Crystal record: CdAt2 (I-42d)

This crystal was modelled from ZnAt2 (I-42d; itself a constructed crystal) by replacing Zn by Cd.

We optimised the atoms and lattice with plane-wave HSE06 in our DFT code, keeping the symmetry. We then ran mTASK (VASP) on the result. For comparison we relaxed it with r2SCAN (our DFT code) and the machine-learned potential PET-MAD-S 1.6.

Computing times, on virtual CPUs of a shared Intel Xeon server
Method | k-points | One run
HSE06 (our DFT code) | 4×4×4 | 2.4 min on 6 CPUs
r2SCAN (our DFT code) | 6×6×6 | 2.7 min on 2 CPUs
mTASK (VASP) | 6×6×6 | not given
r2SCAN+rVV10 (VASP) | 6×6×6 | not given
HISS (our DFT code) | 3×3×3 | 3.1 min on 2 CPUs
PET-MAD-S 1.6 | n/a | under 1 s on 1 CPU
One run is the wall time to compute the 6-atom cell from scratch, at fixed geometry with those k-points, plus any analysis of its bands, orbitals and charges, which differs between methods. Semilocal runs correct the energies, forces and stresses of HSE06 (our DFT code) and HISS (our DFT code) for a coarse k-mesh, and a single run's time leaves them out.

Spin-orbit coupling splits the 6p bands of At by 2 eV or more, so the gaps, masses and densities of states of a method without it are rough. mTASK is a more strongly nonlocal form of the meta-GGA TASK, made for the gaps of low-dimensional materials.

Property | Method and value
Band gap (eV) | HSE06 gives 2.54, r2SCAN gives 2.00, mTASK gives 3.36
Formation energy (eV/atom) | HSE06 gives −0.948, r2SCAN gives −0.837, PET-MAD-S 1.6 gives −0.716
Volume per atom (Å³) | HSE06 gives 48.85, r2SCAN gives 46.45, PET-MAD-S 1.6 gives 43.74
Bulk modulus (GPa) | HSE06 gives 5, r2SCAN gives 8, PET-MAD-S 1.6 gives 13
Harmonic-mean electron mass (m_e) | HSE06 gives 0.246, r2SCAN gives 0.225, mTASK gives 0.462
Harmonic-mean hole mass (m_e) | HSE06 gives 0.63, r2SCAN gives 0.55, mTASK gives 0.85
Shear modulus (GPa) | HSE06 gives 3, r2SCAN gives 4, PET-MAD-S 1.6 gives 4
Debye temperature from elasticity (K) | HSE06 gives 65, r2SCAN gives 77, PET-MAD-S 1.6 gives 76
Highest TO phonon at Γ (cm⁻¹) | PET-MAD-S 1.6 gives 131

In HSE06 the gap is direct.

At 0 K, PBEsol in our DFT code finds a vibration that is very soft or unstable, though the hybrid HISS in our DFT code finds no imaginary vibration at the zone centre.

Tetragonal, I-42d (No. 122), with a = 6.849 Å, c = 12.498 Å
Cd 4a (0, 0, 0)
At 8d (1/4, 0.244, 0.3750)

Cd has 4 At at 2.91 Å.